Relaxed surfaces of LaBaScOsSiO3 (P4/nmm)

Miller indices refer to the conventional cell with roughly a = 4.1 Å, c = 15.6 Å. A slab's termination, or an adsorbate's site, needn't be the most stable one. Unless it was free, the lattice is the bulk crystal's, which may come from another functional.

A (001) slab with Ba4O2 beyond the crystal's formula (8 Ba, 4 La, 14 O, 4 Os, 4 Sc and 4 Si atoms), relaxed in r2SCAN:
38
Lattice="4.1445 0 0 0 8.2891 0 0 0 34.1606" pbc="T T F"
Ba 1.036 2.832 7.983
Ba 1.036 7.535 7.982
O 3.108 1.042 8.204
O 1.036 3.075 10.505
O 1.036 7.288 10.504
Ba 3.108 1.038 10.815
Ba 3.108 5.181 10.806
Sc 1.036 3.104 12.582
Sc 1.036 7.258 12.58
O 1.036 1.036 12.842
O 3.108 3.123 12.806
O 1.036 5.181 12.779
O 3.108 7.24 12.807
La 3.108 1.036 14.49
La 3.108 5.181 14.48
Si 1.036 3.112 15.899
Si 1.036 7.249 15.906
Os 1.036 1.038 17.078
Os 3.108 3.11 17.077
Os 1.036 5.179 17.083
Os 3.108 7.252 17.083
Si 3.108 1.04 18.255
Si 3.108 5.177 18.261
La 1.036 3.108 19.681
La 1.036 7.253 19.67
O 3.108 7.253 21.319
O 1.036 1.049 21.354
O 3.108 3.108 21.381
O 1.036 5.166 21.355
Sc 3.108 1.031 21.58
Sc 3.108 5.185 21.579
Ba 1.036 7.251 23.346
Ba 1.036 3.108 23.355
O 3.108 1.001 23.656
O 3.108 5.214 23.656
O 1.036 7.247 25.957
Ba 3.108 0.754 26.179
Ba 3.108 5.457 26.178

A (001) slab with Ba2 beyond the crystal's formula (4 Ba, 2 La, 6 O, 2 Os, 2 Sc and 2 Si atoms), relaxed in r2SCAN:
18
Lattice="4.1445 0 0 0 4.1445 0 0 0 34.1606" pbc="T T F"
Ba 1.036 1.036 7.984
O 1.036 1.036 10.514
Ba 3.108 3.108 10.824
Sc 1.036 1.036 12.589
O 3.108 1.036 12.806
O 1.036 3.108 12.806
La 3.108 3.108 14.493
Si 1.036 1.036 15.903
Os 3.108 1.036 17.08
Os 1.036 3.108 17.08
Si 3.108 3.108 18.257
La 1.036 1.036 19.667
O 3.108 1.036 21.354
O 1.036 3.108 21.354
Sc 3.108 3.108 21.572
Ba 1.036 1.036 23.337
O 3.108 3.108 23.646
Ba 3.108 3.108 26.176

A (001) slab (2 Ba, 2 La, 6 O, 2 Os, 2 Sc and 2 Si atoms), relaxed in r2SCAN:
16
Lattice="4.1445 0 0 0 4.1445 0 0 0 28.9111" pbc="T T F"
O 1.036 1.036 7.929
Ba 3.108 3.108 8.077
Sc 1.036 1.036 9.91
O 3.108 1.036 10.183
O 1.036 3.108 10.183
La 3.108 3.108 11.809
Si 1.036 1.036 13.27
Os 3.108 1.036 14.456
Os 1.036 3.108 14.456
Si 3.108 3.108 15.641
La 1.036 1.036 17.102
O 3.108 1.036 18.728
O 1.036 3.108 18.728
Sc 3.108 3.108 19.001
Ba 1.036 1.036 20.834
O 3.108 3.108 20.982

A (001) slab with La2Os2Si2 beyond the crystal's formula (2 Ba, 4 La, 6 O, 4 Os, 2 Sc and 4 Si atoms), relaxed in r2SCAN:
22
Lattice="4.1445 0 0 0 4.1445 0 0 0 36.6523" pbc="T T F"
La 3.108 3.108 8.239
Si 1.036 1.036 9.329
Os 3.108 1.036 10.527
Os 1.036 3.108 10.527
Si 3.108 3.108 11.704
La 1.036 1.036 13.184
O 3.108 1.036 14.802
O 1.036 3.108 14.802
Sc 3.108 3.108 15.078
Ba 1.036 1.036 16.921
O 3.108 3.108 17.102
O 1.036 1.036 19.551
Ba 3.108 3.108 19.731
Sc 1.036 1.036 21.574
O 3.108 1.036 21.85
O 1.036 3.108 21.85
La 3.108 3.108 23.468
Si 1.036 1.036 24.949
Os 3.108 1.036 26.125
Os 1.036 3.108 26.125
Si 3.108 3.108 27.324
La 1.036 1.036 28.413

A (001) slab with Ba2O2 beyond the crystal's formula (4 Ba, 2 La, 8 O, 2 Os, 2 Sc and 2 Si atoms), relaxed in r2SCAN:
20
Lattice="4.1445 0 0 0 4.1445 0 0 0 34.1606" pbc="T T F"
Ba 1.036 1.036 7.977
O 3.108 3.108 8.171
O 1.036 1.036 10.504
Ba 3.108 3.108 10.675
Sc 1.036 1.036 12.544
O 3.108 1.036 12.833
O 1.036 3.108 12.833
La 3.108 3.108 14.41
Si 1.036 1.036 15.893
Os 3.108 1.036 17.08
Os 1.036 3.108 17.08
Si 3.108 3.108 18.268
La 1.036 1.036 19.75
O 3.108 1.036 21.327
O 1.036 3.108 21.327
Sc 3.108 3.108 21.617
Ba 1.036 1.036 23.485
O 3.108 3.108 23.657
O 1.036 1.036 25.99
Ba 3.108 3.108 26.184

A (001) slab with Ba4La2Sc4O12 beyond the crystal's formula (8 Ba, 6 La, 24 O, 4 Os, 8 Sc and 4 Si atoms), relaxed in r2SCAN:
54
Lattice="4.1445 0 0 0 8.2891 0 0 0 41.6202" pbc="T T F"
La 1.036 3.109 8.054
O 3.108 3.109 9.077
O 1.036 1.261 9.461
O 1.036 4.957 9.461
Sc 3.108 0.954 9.806
Sc 3.108 5.264 9.806
O 3.108 7.254 9.92
Ba 1.036 7.254 11.608
Ba 1.036 3.109 11.731
O 3.108 1.214 11.756
O 3.108 5.003 11.756
O 1.036 7.253 14.235
O 1.036 3.108 14.283
Ba 3.108 1.043 14.485
Ba 3.108 5.174 14.485
Sc 1.036 3.108 16.325
Sc 1.036 7.253 16.289
O 1.036 1.033 16.538
O 1.036 5.184 16.539
O 3.108 7.253 16.528
O 3.108 3.109 16.55
La 3.108 1.029 18.198
La 3.108 5.188 18.198
Si 1.036 3.109 19.63
Si 1.036 7.253 19.631
Os 1.036 1.036 20.81
Os 3.108 3.109 20.81
Os 1.036 5.18 20.81
Os 3.108 7.253 20.81
Si 3.108 1.036 21.989
Si 3.108 5.18 21.991
La 1.036 3.101 23.423
La 1.036 7.26 23.422
O 1.036 1.036 25.092
O 3.108 3.105 25.081
O 1.036 5.18 25.07
O 3.108 7.256 25.082
Sc 3.108 1.036 25.331
Sc 3.108 5.181 25.295
Ba 1.036 3.115 27.135
Ba 1.036 7.246 27.135
O 3.108 5.181 27.337
O 3.108 1.036 27.385
O 1.036 3.286 29.864
Ba 3.108 5.18 29.889
O 1.036 7.075 29.864
Ba 3.108 1.035 30.013
O 1.036 1.035 31.7
Sc 1.036 3.025 31.814
Sc 1.036 7.335 31.814
O 3.108 3.332 32.159
O 3.108 7.028 32.159
O 1.036 5.18 32.543
La 3.108 5.18 33.566
